Relaxed surfaces of CuIr2O6 (P321)

Miller indices refer to the conventional cell with roughly a = 8.7 Å, c = 4.3 Å. A slab's termination, or an adsorbate's site, needn't be the most stable one. Unless it was free, the lattice is the bulk crystal's, which may come from another functional.

A (11-20) slab (9 Cu, 18 Ir and 54 O atoms, net moment 15 μB), relaxed in r2SCAN with the first 36 atoms held:
81
Lattice="4.2626 0 0 0 14.8744 0 0 0 27.3973" pbc="T T F"
Cu 0 0 11.52
O 3.233 1.652 11.454
O 1.106 3.298 11.466
Cu 2.153 4.958 11.52
Cu 2.123 9.916 11.52
O 3.154 11.581 11.459
O 1.019 13.215 11.471
O 3.198 6.614 11.65
O 1.07 8.263 11.639
Ir 2.132 2.377 12.892
O 3.198 4.018 12.89
O 1.07 10.846 12.892
Ir 2.132 12.498 12.892
O 1.019 0.787 12.982
O 1.106 5.741 12.984
O 3.154 9.137 12.992
O 3.233 14.106 12.984
Ir 2.132 7.437 13.07
O 1.07 3.203 14.323
Ir 0.003 4.86 14.323
Ir 0.003 10.017 14.328
O 3.198 11.679 14.315
O 3.154 1.594 14.403
O 3.233 6.554 14.416
O 1.019 8.31 14.401
O 1.106 13.272 14.404
Ir 0.003 14.871 14.498
O 3.233 9.089 15.748
Cu 2.123 2.479 15.814
O 3.154 4.144 15.753
O 1.019 5.778 15.765
Cu 0 7.437 15.814
O 1.106 10.736 15.76
Cu 2.153 12.395 15.814
O 1.07 0.826 15.933
O 3.198 14.051 15.943
O 1.11 5.978 7.184
O 3.162 8.898 7.182
Cu 0.006 7.44 7.267
O 0.976 3.495 8.552
Ir 1.932 5.112 8.59
Ir 2.341 9.77 8.586
O 3.292 11.385 8.551
O 3.166 1.573 8.73
O 3.221 6.59 8.74
O 1.049 8.283 8.74
O 1.099 13.316 8.719
Ir 2.134 0.004 8.958
Ir 4.216 2.623 9.976
O 3.072 4.21 9.979
O 1.193 10.669 9.978
Ir 0.053 12.258 9.973
O 1.018 0.95 10.158
O 1.066 5.807 10.182
Ir 0.007 7.438 10.186
O 3.172 9.038 10.175
O 3.241 13.924 10.161
O 1.043 3.446 17.088
O 3.227 11.418 17.081
Ir 2.152 5.075 17.178
Ir 2.114 9.802 17.178
O 3.184 1.689 17.344
O 3.255 6.665 17.281
O 1.01 8.218 17.276
O 1.088 13.191 17.346
Ir 2.134 0.003 17.415
O 3.239 4.174 18.532
O 1.033 10.707 18.532
Ir 0.194 2.6 18.588
Ir 4.074 12.285 18.576
O 1.042 0.927 18.719
O 1.103 5.859 18.658
O 3.169 9.018 18.654
O 3.221 13.956 18.718
Ir 0.006 7.438 18.847
O 1.103 3.433 19.971
Cu 2.222 4.962 19.998
Cu 2.056 9.919 19.995
O 3.171 11.45 19.959
O 3.263 6.509 20.125
O 1.01 8.371 20.122

A (12-31) slab (15 Cu, 30 Ir and 90 O atoms, net moment 25.6 μB), relaxed in r2SCAN with the first 55 atoms held:
135
Lattice="9.5874 0 0 0.0558 12.1006 0 0 0 27.5803" pbc="T T F"
Ir 3.129 4.98 11.4
O 7.283 2.729 11.747
Cu 2.889 1.503 11.831
O 4.944 4.31 11.849
Ir 9.203 5.481 11.787
O 4.034 6.715 11.751
O 8.24 0.225 11.867
O 1.813 8.221 11.901
O 0.916 10.777 11.853
Cu 5.797 6.024 12.21
Ir 9.027 1.953 12.305
Ir 5.515 2.576 12.537
O 6.609 7.775 12.469
O 0.147 3.744 12.583
Cu 8.699 10.553 12.596
O 3.458 11.863 12.578
O 7.507 5.243 12.722
O 4.419 9.347 12.704
O 1.198 1.184 12.773
Ir 5.232 11.145 12.929
O 5.987 0.811 13.255
O 2.722 4.809 13.295
O 9.061 8.751 13.288
O 3.767 2.327 13.38
O 0.413 6.226 13.411
O 6.922 10.286 13.377
Ir 1.725 11.522 13.48
Ir 1.234 7.992 13.747
O 5.388 5.741 14.094
Ir 7.307 8.493 14.134
O 2.139 9.727 14.097
O 8.552 1.688 14.2
O 6.345 3.237 14.214
Cu 0.994 4.515 14.177
O 3.048 7.322 14.196
O 9.505 11.232 14.248
Cu 3.902 9.036 14.557
Ir 7.132 4.965 14.652
O 4.714 10.787 14.815
Cu 6.749 1.464 14.943
O 1.507 2.775 14.925
Ir 3.62 5.588 14.883
O 7.84 6.755 14.93
O 2.468 0.258 15.051
O 8.89 4.195 15.12
O 5.612 8.255 15.068
Ir 3.281 2.056 15.276
O 4.092 3.822 15.602
O 0.827 7.821 15.642
O 7.166 11.763 15.635
O 4.971 1.197 15.723
O 1.872 5.339 15.727
Ir 9.361 2.433 15.827
O 8.106 9.238 15.757
Ir 8.926 11.004 16.094
O 4.488 5.679 7.431
O 7.254 5.7 7.878
O 8.557 3.34 8.005
Cu 2.764 5.154 8.039
Ir 8.951 5.087 8.344
O 0.383 6.56 8.345
O 4.478 0.066 8.502
O 1.253 4.188 8.484
O 3.256 2.498 8.552
O 6.688 10.639 8.771
Ir 5.589 5.352 8.852
O 5.956 3.517 8.995
Ir 4.915 1.726 9.093
Cu 4.883 10.549 9.335
O 6.836 1.171 9.413
O 0.795 9.38 9.357
O 9.242 11.766 9.42
Ir 1.58 2.5 9.462
O 3.751 5.074 9.625
O 2.84 7.729 9.568
Cu 7.74 2.84 9.739
Cu 1.009 7.558 10.022
Ir 1.33 10.986 10.008
O 5.326 8.863 10.147
O 2.042 0.685 10.177
O 8.42 4.662 10.187
Ir 7.483 11.571 10.167
O 6.206 6.362 10.302
O 3.172 10.271 10.29
O 9.466 2.232 10.376
Ir 7.106 8.157 10.635
O 1.347 5.736 10.887
O 8.809 7.231 10.868
O 8.039 9.828 10.898
O 4.623 1.75 10.971
O 2.334 3.188 11.081
Ir 3.585 8.492 11.086
O 5.793 11.374 11.113
O 0.147 0.64 16.538
O 6.6 4.653 16.525
O 3.502 8.702 16.451
Ir 5.417 11.509 16.501
O 7.549 2.153 16.596
O 4.451 6.247 16.562
Cu 8.696 7.582 16.57
O 1.148 10.292 16.552
Ir 5.27 7.97 16.93
Cu 1.963 12.003 16.885
O 2.718 1.667 17.139
O 9.135 5.833 17.31
Ir 1.737 8.545 17.288
O 0.497 3.312 17.357
Cu 4.739 4.517 17.423
O 5.892 9.765 17.36
O 3.669 11.261 17.351
O 6.993 7.282 17.549
Ir 1.298 5.099 17.659
O 2.17 6.801 17.951
O 8.446 10.703 17.952
O 6.074 0.225 18.106
Ir 7.37 5.423 18.112
O 0.072 8.379 18.053
O 2.961 4.194 18.168
O 5.086 2.766 18.317
Ir 6.841 1.984 18.36
O 1.464 11.696 18.804
Ir 3.16 2.325 18.856
O 7.782 3.688 18.912
O 5.721 5.382 18.898
O 2.574 9.309 18.933
Cu 6.75 10.333 18.965
Ir 3.5 10.896 19.246
O 8.551 1.385 19.261
Ir 9.28 11.78 19.341
Cu 9.57 3.154 19.412
O 0.702 4.897 19.404
O 3.638 0.631 19.65
O 1.623 2.411 19.844
O 5.067 10.289 19.887
O 8.036 10.856 20.3

A (21-30) slab (12 Cu, 24 Ir and 72 O atoms, net moment 18.6 μB), relaxed in r2SCAN with the first 44 atoms held:
108
Lattice="4.2626 0 0 0 22.721 0 0 0 27.3075" pbc="T T F"
Cu 2.123 19.475 11.285
O 1.019 2.672 11.635
O 1.019 10.327 11.607
O 1.07 17.874 11.714
O 3.233 1.145 11.931
O 3.233 8.606 11.954
O 3.198 16.257 12.036
Ir 2.132 22.269 12.145
Ir 0.003 6.925 12.182
Cu 2.153 14.606 12.222
O 1.07 5.298 12.495
O 1.106 12.966 12.483
O 1.07 20.647 12.457
O 3.233 11.348 12.782
O 3.154 3.733 12.878
O 3.154 18.988 12.878
Cu 0 9.738 13.159
Ir 0.003 2.183 13.273
Ir 2.132 17.333 13.275
O 1.019 8.098 13.425
O 1.106 0.594 13.483
O 1.106 15.652 13.512
O 3.154 6.492 13.722
O 3.198 13.942 13.745
O 3.198 21.735 13.697
Ir 0.003 20.105 14.023
Cu 2.123 4.869 14.096
Ir 2.132 12.331 14.058
O 1.019 10.787 14.446
O 1.019 18.442 14.418
O 1.07 3.268 14.525
O 3.233 9.259 14.742
O 3.198 1.651 14.847
O 3.233 16.72 14.765
Cu 2.153 0 15.033
Ir 2.132 7.663 14.956
Ir 0.003 15.04 14.993
O 1.07 6.041 15.268
O 1.07 13.412 15.306
O 1.106 21.081 15.294
O 3.233 19.462 15.593
O 3.154 4.381 15.689
O 3.154 11.848 15.689
Cu 0 17.852 15.97
O 3.166 17.622 7.218
O 3.034 2.759 7.4
Cu 0.006 16.2 7.587
O 1.119 14.759 7.794
Ir 2.068 1.169 7.902
O 1.109 22.262 7.911
O 3.196 5.554 8.099
O 3.289 20.332 8.091
Ir 2.347 18.747 8.427
Ir 4.029 3.981 8.488
O 0.902 2.302 8.834
O 1.049 17.333 8.864
O 2.707 8.325 9.025
O 3.279 0.437 9.141
O 3.228 15.668 9.19
Cu 2.069 6.544 9.294
Ir 1.946 14.173 9.335
Ir 0.05 21.454 9.319
O 1.112 4.888 9.638
O 1.01 12.581 9.613
O 1.191 19.903 9.628
O 3.218 3.188 10.053
O 3.157 10.866 10.063
O 3.171 18.346 10.133
Cu 0.016 1.583 10.391
Ir 0.012 16.782 10.446
Ir 2.21 9.276 10.493
O 1.048 7.557 10.642
O 1.035 22.678 10.59
O 1.079 15.182 10.749
O 3.109 13.571 10.864
O 3.184 21.08 10.907
O 3.197 5.841 10.953
Ir 2.121 4.249 11.243
Ir 4.24 11.995 11.182
Ir 2.129 2.745 16.128
Ir 4.252 10.304 16.133
O 1.066 8.701 16.25
O 1.051 16.224 16.23
O 1.101 1.072 16.38
O 3.212 7.043 16.471
O 3.257 22.021 16.463
O 3.222 14.578 16.579
Ir 0.148 5.515 16.829
Ir 2.153 20.461 16.862
Cu 2.112 12.934 16.996
O 1.022 3.893 17.237
O 1.03 11.361 17.249
O 1.071 18.879 17.161
O 3.234 2.095 17.574
O 3.228 9.636 17.557
O 3.383 17.286 17.65
Cu 2.168 8.11 17.746
Ir 2.123 15.885 17.746
Ir 4.11 0.439 17.763
O 1.052 6.592 18.044
O 1.07 21.587 18.042
O 1.625 14.271 18.368
O 3.174 19.889 18.455
Ir 0.264 18.57 18.892
O 1.212 16.959 19.112
O 3.236 22.614 19.299
Cu 2.145 21.166 19.632
O 1.056 19.695 20.092

A (02-21) slab (12 Cu, 24 Ir and 72 O atoms, net moment 15 μB), relaxed in r2SCAN with the first 42 atoms held:
108
Lattice="8.5877 0 0 -4.2939 11.3133 0 0 0 25.4838" pbc="T T F"
O 4.164 1.869 10.932
O 7.124 1.931 10.914
O 1.398 1.855 11.001
Cu 0 3.212 11.012
Ir 5.61 3.212 11.016
O 1.413 4.554 11.024
O -1.462 4.497 11.089
O 4.175 4.561 11.093
Ir 7.215 0.044 11.402
Cu 0 11.306 11.493
O 2.822 6.706 11.804
O 5.705 6.636 11.884
O 0.066 6.734 11.892
Ir 1.486 8.123 11.872
O 2.921 9.471 11.949
O -2.803 9.336 12.104
O 0.054 9.426 12.056
Ir 2.744 4.819 12.413
O 5.793 0.309 12.719
O 0.061 0.211 12.764
O 2.924 0.162 12.888
O 0.049 2.889 12.932
O 5.704 2.992 12.947
Ir 1.491 1.52 12.956
O 2.829 2.931 13.017
Cu 4.294 9.653 13.341
Ir -1.372 9.593 13.424
O -1.464 5.143 13.716
O 4.164 5.081 13.734
O 1.398 5.067 13.803
Cu 0 6.424 13.814
Ir 5.61 6.425 13.818
O 1.413 7.766 13.826
O -1.462 7.71 13.891
O 4.175 7.773 13.895
Ir 7.215 3.256 14.204
Cu 4.294 3.205 14.295
O 2.822 9.918 14.606
Ir 5.78 0.021 14.674
O -2.882 9.848 14.686
O 0.066 9.946 14.694
O 7.215 1.37 14.751
O 4.654 4.932 6.902
O -1.573 7.496 7.171
O 4.295 7.591 7.306
O -1.396 4.93 7.381
Ir 5.707 6.319 7.446
O 1.512 7.691 7.423
Cu 4.359 3.286 7.681
O 0.132 9.934 7.806
O 7.083 1.252 8.013
Ir 7.146 3.204 8.047
O 2.886 10.007 7.998
Cu -4.219 11.262 8.12
O 1.438 1.183 8.237
O 4.186 1.331 8.211
O -2.924 9.892 8.286
Ir 1.288 11.235 8.264
Cu -0.089 8.089 8.416
Ir 2.899 8.093 8.558
O 2.749 3.46 8.807
O 0.198 3.421 8.981
O 5.634 3.345 9.128
Ir 1.509 4.926 9.144
O 2.981 6.187 9.125
O 0.054 6.207 9.223
O 5.743 6.079 9.338
Ir 2.697 1.556 9.54
O -1.393 8.266 9.936
O 1.508 8.365 9.937
O 4.312 8.313 9.954
Ir -2.837 9.627 10.114
O 1.427 11.081 10.149
O -1.426 11.002 10.184
O 4.317 10.971 10.18
Ir -1.347 6.406 10.607
Cu 4.29 6.464 10.574
O 1.524 1.195 14.866
O 4.35 1.32 14.937
Ir 2.69 8.045 15.257
O 5.748 3.488 15.543
O -0.018 3.45 15.602
O 2.877 3.393 15.689
O 5.619 6.184 15.693
Ir 1.427 4.74 15.819
O 0.018 6.143 15.791
O 2.798 6.174 15.946
Cu 0.028 1.484 16.063
Ir 2.896 1.501 16.285
O 4.151 8.224 16.559
O -1.445 8.34 16.633
O 1.464 8.408 16.572
Ir -2.984 9.591 16.599
Cu 0.06 9.61 16.658
O 1.478 11.068 16.663
O -1.426 10.862 16.836
Ir -1.563 6.428 16.949
Cu 4.157 6.436 17.308
O 1.389 1.696 17.351
Ir 5.537 3.403 17.451
O -1.548 4.647 17.541
O 4.2 1.988 17.55
O 1.361 4.631 17.584
Ir 7.2 0.321 17.687
O 4.351 10.511 17.714
O 4.31 4.682 17.881
O 6.722 2.028 18.146
O 5.725 6.841 18.21

A (21-31) slab (15 Cu, 30 Ir and 90 O atoms, net moment 18.7 μB), relaxed in r2SCAN with the first 51 atoms held:
135
Lattice="9.5874 0 0 -0.0558 12.1006 0 0 0 27.07" pbc="T T F"
O 8.045 1.704 11.256
O 4.873 9.715 11.28
O 1.649 5.709 11.374
Cu 0.888 7.506 11.595
Ir 4.175 11.505 11.568
O 3.433 1.161 11.894
O 6.439 5.333 11.853
O 0.082 9.273 11.85
O 5.594 2.763 12.035
O 8.672 6.84 11.994
O 2.422 10.748 12.026
Cu 7.581 12.047 11.991
Ir 4.356 7.973 12.087
Ir 7.862 8.6 12.318
Cu 4.747 4.497 12.394
Ir 8.197 5.068 12.714
O 7.063 10.327 12.745
O 0.798 2.19 12.764
O 3.869 6.202 12.814
O 9.343 11.771 12.773
O 3.019 3.714 12.895
O 6.129 7.809 12.87
Ir 2.121 5.445 13.262
Ir 2.613 1.918 13.523
O 7.822 3.264 13.456
O 1.292 7.232 13.493
O 4.56 11.209 13.492
O 6.824 0.626 13.626
O 0.353 4.716 13.603
O 3.544 8.721 13.721
Ir 6.126 2.416 13.915
Cu 2.783 10.518 13.942
O 2.033 0.184 14.197
O 5.328 4.173 14.24
O 8.334 8.345 14.2
Cu 9.532 2.959 14.338
O 0.979 9.852 14.341
O 4.373 1.66 14.372
O 7.489 5.775 14.382
Ir 6.251 10.985 14.434
Cu 6.643 7.509 14.741
Ir 0.17 11.612 14.665
O 9.014 1.239 15.092
O 1.707 2.682 15.12
O 2.693 5.202 15.111
Ir 0.505 8.08 15.061
O 4.914 6.726 15.241
O 5.765 9.213 15.161
O 8.024 10.821 15.217
Ir 4.016 8.456 15.608
O 0.129 6.276 15.802
O 2.389 11.228 7.166
O 1.495 8.722 7.469
Cu 0.695 10.448 7.575
O 9.072 11.974 7.613
O 6.582 7.991 8.103
Ir 3.907 11.018 8.112
O 8.602 9.701 8.192
O 3.9 9.153 8.54
O 5.97 10.662 8.539
O 0.848 4.98 8.711
Ir 7.693 11.472 8.668
O 7.006 1.144 8.823
O 2.882 6.65 8.886
Ir 8.227 7.946 8.934
O 9.304 2.671 9.111
Cu 8.678 4.406 9.095
Ir 2.161 8.411 9.16
O 7.783 6.118 9.368
O 4.636 2.343 9.516
O 6.798 3.837 9.507
Cu 5.603 8.933 9.502
O 1.45 10.209 9.594
Ir 2.361 5.034 9.75
O 0.435 7.663 9.667
O 3.718 11.978 9.674
Cu 2.975 1.627 10.006
Ir 5.999 5.548 10.014
Ir 6.278 2.037 10.321
O 1.969 3.207 10.389
O 4.192 4.804 10.439
O 5.171 7.273 10.401
O 7.369 8.823 10.444
O 8.449 11.352 10.383
O 1.185 0.731 10.466
Ir 0.207 2.441 10.881
O 5.948 0.216 11.072
O 2.688 8.175 11.098
O 8.972 4.208 11.202
Ir 0.698 11.015 11.166
O 6.523 2.159 15.829
O 3.243 10.26 15.847
Ir 4.526 4.917 15.857
O 8.734 3.686 15.988
O 2.241 7.72 15.987
O 5.378 11.784 16.022
Ir 8.007 5.474 16.256
Cu 4.711 1.518 16.351
O 0.661 11.346 16.527
O 7.24 7.253 16.568
O 3.882 3.216 16.656
O 6.262 4.753 16.699
Cu 1.794 5.87 16.661
O 9.433 8.869 16.717
Ir 8.181 2.01 16.863
O 2.885 0.776 17.028
Ir 1.993 2.501 16.982
Cu 8.562 10.639 17.144
O 4.666 8.281 17.38
Ir 2.396 11.005 17.381
O 0.347 1.703 17.533
O 3.592 5.696 17.452
O 7.684 0.229 17.593
O 1.26 4.185 17.58
O 6.822 9.896 17.591
Ir 5.827 11.573 17.879
O 8.558 5.392 18.143
O 5.216 1.133 18.224
Ir 6.443 8.108 18.192
O 2.1 9.241 18.34
O 7.481 2.819 18.371
O 4.079 10.79 18.42
Ir 0.297 8.472 18.573
Cu 6.838 4.569 18.753
O 9.413 10.236 18.845
Ir 0.765 5.52 18.907
O 6.002 6.366 18.904
O 8.121 7.896 19
Ir 4.101 5.757 19.25
Cu 3.877 9.029 19.204
O 5.069 4.297 19.64
O 2.389 5.047 19.744
O 5.676 8.951 19.678
O 0.634 7.072 19.889
O 3.653 7.34 19.962

A (31-40) slab (15 Cu, 30 Ir and 90 O atoms, net moment 19 μB), relaxed in r2SCAN with the first 65 atoms held:
135
Lattice="4.2626 0 0 0 30.9635 0 0 0 27.701" pbc="T T F"
O 1.106 5.536 11.438
O 1.106 15.933 11.494
O 1.019 26.171 11.529
Cu 2.123 20.245 11.717
Ir 0.003 30.456 11.687
Ir 2.132 9.957 11.831
O 3.233 3.951 11.883
O 3.198 14.378 11.851
O 3.233 24.676 11.962
O 1.07 28.863 12.147
O 1.106 8.304 12.22
Ir 0.003 12.785 12.324
O 1.07 18.69 12.29
Ir 2.132 23.106 12.32
Cu 0 2.382 12.405
O 3.198 6.622 12.606
O 3.154 27.34 12.67
O 1.019 0.774 12.818
O 3.198 17.109 12.758
O 1.07 21.519 12.778
O 1.019 11.165 12.868
Ir 2.132 5.046 13.064
Cu 2.153 15.482 13.093
Ir 0.003 25.832 13.204
O 3.154 19.905 13.348
O 3.154 30.164 13.26
O 3.233 9.482 13.37
O 1.106 13.872 13.501
O 1.019 3.544 13.591
O 1.106 24.269 13.557
Ir 0.003 7.829 13.75
Cu 2.123 28.582 13.78
O 3.233 12.287 13.946
Ir 2.132 18.293 13.894
O 3.198 22.714 13.914
O 3.233 2.049 14.025
O 1.07 6.236 14.209
O 1.106 16.64 14.282
Ir 2.132 0.479 14.383
Ir 0.003 21.121 14.387
O 1.07 27.026 14.353
Cu 0 10.718 14.468
O 3.154 4.713 14.732
O 3.198 14.958 14.669
O 3.198 25.445 14.82
O 1.07 29.855 14.841
O 1.019 9.11 14.881
O 1.019 19.501 14.931
Ir 2.132 13.382 15.127
Cu 2.153 23.818 15.155
Ir 0.003 3.205 15.266
O 3.154 7.537 15.323
O 3.233 17.818 15.432
O 3.154 28.241 15.411
O 1.106 1.642 15.62
O 1.106 22.208 15.564
O 1.019 11.88 15.654
Cu 2.123 5.955 15.843
Ir 0.003 16.165 15.812
O 3.198 0.087 15.976
O 3.233 20.624 16.008
Ir 2.132 26.63 15.956
O 3.233 10.386 16.087
O 1.07 14.573 16.272
O 1.106 24.977 16.345
O 3.021 25.903 7.312
O 3.185 18.026 7.833
O 3.192 28.763 7.759
Ir 2.069 24.359 7.957
O 1.12 22.731 8.11
Cu 0.036 16.636 8.322
Ir 4.019 27.222 8.279
O 2.595 0.714 8.401
O 3.301 20.811 8.455
O 1.145 15.209 8.658
O 0.885 25.563 8.758
Cu 2.047 29.855 8.842
Ir 2.365 19.26 8.932
O 3.132 3.317 9.233
O 3.294 23.728 9.234
O 1.114 28.212 9.339
O 1.055 17.901 9.485
Ir 0.058 22.041 9.579
Ir 2.166 1.72 9.832
O 3.257 6.11 9.794
O 3.217 26.552 9.905
O 3.247 16.262 9.951
O 1.199 20.523 10.022
O 1.033 30.952 10.094
Ir 1.988 14.776 10.248
Ir 4.071 4.57 10.279
O 2.616 8.912 10.424
Cu 0.016 24.982 10.387
O 3.193 29.273 10.556
O 0.94 2.851 10.701
O 1.065 13.222 10.716
O 3.173 19.017 10.675
O 1.038 23.378 10.733
Cu 2.074 7.143 10.893
Ir 2.121 27.714 10.992
Ir 0.016 17.489 11.109
O 3.187 21.811 11.191
O 3.231 1.171 11.288
O 3.154 11.521 11.322
O 1.028 4.375 16.278
Ir 2.075 8.922 16.408
Ir 0.141 29.488 16.444
Cu 4.223 19.049 16.508
O 3.258 23.239 16.637
O 3.25 2.701 16.782
O 3.089 13.014 16.845
O 1.03 17.46 16.946
O 1.02 27.888 16.967
Cu 2.182 1.196 17.174
O 1.629 7.351 17.17
Ir 2.147 21.726 17.178
Ir 0.169 11.693 17.354
O 3.219 15.852 17.441
O 3.233 26.116 17.461
O 1.05 20.183 17.609
O 1.043 30.659 17.568
O 1.081 10.065 17.653
Ir 4.118 24.493 17.815
Cu 2.147 14.29 18.039
O 1.071 22.962 18.247
O 3.37 18.652 18.251
O 0.974 12.815 18.521
Ir 2.117 17.268 18.478
O 3.167 21.309 18.816
O 1.658 15.722 19.281
Ir 0.259 20.041 19.37
O 3.244 24.104 19.401
O 1.2 18.458 19.739
Cu 2.148 22.696 19.869
O 1.051 21.272 20.459

A (10-10) slab (6 Cu, 12 Ir and 36 O atoms), relaxed in RPBE:
54
Lattice="4.3667 0 0 0 8.7083 0 0 0 28.7613" pbc="T T F"
O 2.642 1.714 7.068
O 3.375 7.349 7.168
O 3.193 4.477 7.288
Cu 2.11 8.693 7.911
Ir 4.153 5.943 8.033
Ir 2.209 3.037 8.24
O 0.968 4.352 8.79
O 1.193 7.159 8.83
O 1.033 1.391 8.896
O 3.344 2.846 9.763
O 3.334 5.753 9.82
O 3.263 8.584 9.79
Ir 0 1.278 10.59
Cu 0.06 4.327 10.64
Ir 2.187 7.153 10.596
O 1.073 2.83 11.376
O 1.104 8.597 11.421
O 1.068 5.793 11.519
O 3.256 1.444 12.253
O 3.309 4.396 12.323
O 3.252 7.229 12.31
Ir 2.181 2.949 13.017
Cu 2.179 8.698 13.133
Ir 4.362 5.854 13.223
O 1.099 1.514 13.885
O 1.108 4.369 13.928
O 1.107 7.274 14.058
O 3.253 2.92 14.705
O 3.252 0.015 14.835
O 3.262 5.868 14.879
Ir 4.365 1.5 15.541
Cu 2.182 4.344 15.631
Ir 2.179 7.303 15.746
O 1.052 0.041 16.44
O 1.109 2.875 16.454
O 1.105 5.798 16.511
O 3.293 1.439 17.244
O 3.257 4.243 17.342
O 3.287 7.184 17.387
Cu 4.301 8.681 18.124
Ir 2.174 2.799 18.167
Ir 4.361 5.632 18.173
O 1.027 1.399 18.943
O 1.098 4.23 18.974
O 1.017 7.2 19
O 3.168 2.805 19.934
O 3.327 5.745 19.868
O 3.393 8.707 19.973
Ir 2.151 7.391 20.523
Ir 0.208 1.589 20.73
Cu 2.251 4.339 20.853
O 1.167 0.123 21.475
O 0.985 2.996 21.595
O 1.719 6.068 21.695

A (10-10) slab with OH added as an adsorbate (12 Cu, 1 H, 24 Ir and 73 O atoms), relaxed in RPBE with the first 54 atoms held:
110
Lattice="-8.7334 0 0 -4.3667 -8.7083 0 0 0 28.7613" pbc="T T F"
O -10.458 -6.994 5.818
O -6.092 -6.994 5.818
O -5.358 -1.359 5.918
O -0.991 -1.359 5.918
O -9.907 -4.232 6.038
O -5.54 -4.232 6.038
Cu -6.624 -0.015 6.661
Cu -2.257 -0.015 6.661
Ir -8.947 -2.765 6.783
Ir -4.581 -2.765 6.783
Ir -10.891 -5.672 6.99
Ir -6.524 -5.672 6.99
O -7.765 -4.356 7.541
O -3.399 -4.356 7.541
O -12.067 -7.317 7.646
O -7.7 -7.317 7.646
O -7.54 -1.549 7.58
O -3.174 -1.549 7.58
O -9.756 -5.862 8.513
O -5.389 -5.862 8.513
O -5.471 -0.124 8.54
O -1.104 -0.124 8.54
O -9.766 -2.956 8.57
O -5.399 -2.956 8.57
Ir -8.734 -7.431 9.34
Ir -4.367 -7.431 9.34
Ir -6.547 -1.555 9.347
Ir -2.18 -1.555 9.347
Cu -8.673 -4.381 9.39
Cu -4.307 -4.381 9.39
O -7.66 -5.879 10.126
O -3.293 -5.879 10.126
O -7.63 -0.111 10.171
O -3.263 -0.111 10.171
O -7.666 -2.915 10.269
O -3.299 -2.915 10.269
O -9.844 -7.264 11.003
O -5.478 -7.264 11.003
O -9.791 -4.313 11.073
O -5.425 -4.313 11.073
O -5.481 -1.479 11.06
O -1.115 -1.479 11.06
Ir -10.919 -5.759 11.767
Ir -6.552 -5.759 11.767
Cu -6.554 -0.01 11.883
Cu -2.187 -0.01 11.883
Ir -8.738 -2.854 11.973
Ir -4.371 -2.854 11.973
O -12.001 -7.195 12.635
O -7.635 -7.195 12.635
O -7.625 -4.339 12.678
O -3.258 -4.339 12.678
O -7.626 -1.434 12.808
O -3.259 -1.434 12.808
O -9.849 -5.788 13.454
O -5.481 -5.792 13.456
O -9.845 -8.697 13.58
O -5.482 -8.692 13.587
O -9.837 -2.838 13.628
O -5.473 -2.84 13.627
Ir -8.738 -7.207 14.285
Ir -4.366 -7.213 14.292
Cu -6.556 -4.364 14.379
Cu -2.188 -4.361 14.381
Ir -6.557 -1.404 14.493
Ir -2.182 -1.402 14.499
O -12.048 -8.667 15.189
O -7.681 -8.665 15.191
O -7.623 -5.835 15.207
O -3.264 -5.835 15.204
O -7.637 -2.909 15.253
O -3.257 -2.907 15.261
O -9.816 -7.267 15.984
O -5.427 -7.273 16.01
O -9.859 -4.46 16.101
O -5.479 -4.466 16.083
O -5.447 -1.528 16.128
O -1.067 -1.508 16.143
Cu -4.412 -8.705 16.918
Ir -10.934 -5.923 16.905
Ir -6.556 -5.914 16.917
Ir -8.742 -3.072 16.92
Ir -4.378 -3.079 16.913
Cu -4.426 -0.034 16.854
O -7.695 -7.322 17.689
O -7.634 -4.475 17.713
O -3.278 -4.481 17.702
O -7.726 -1.504 17.74
O -3.337 -1.524 17.734
O -12.075 -7.26 17.757
O -9.899 -5.896 18.637
O -9.779 -2.972 18.63
O -5.417 -2.962 18.595
O -5.561 -5.9 18.686
O -5.347 -0.01 18.659
O -0.991 -0.023 18.792
Ir -6.577 -1.318 19.256
Ir -2.247 -1.349 19.284
Ir -8.538 -7.138 19.467
Ir -4.235 -7.159 19.562
Cu -10.857 -4.407 19.551
Cu -6.495 -4.381 19.598
O -11.852 -8.573 20.203
O -7.645 -8.63 20.207
O -7.769 -5.735 20.332
O -3.326 -5.691 20.321
O -2.697 -2.687 20.429
O -7.005 -2.64 20.43
O -5.247 -7.192 21.24
H -4.876 -6.485 21.803
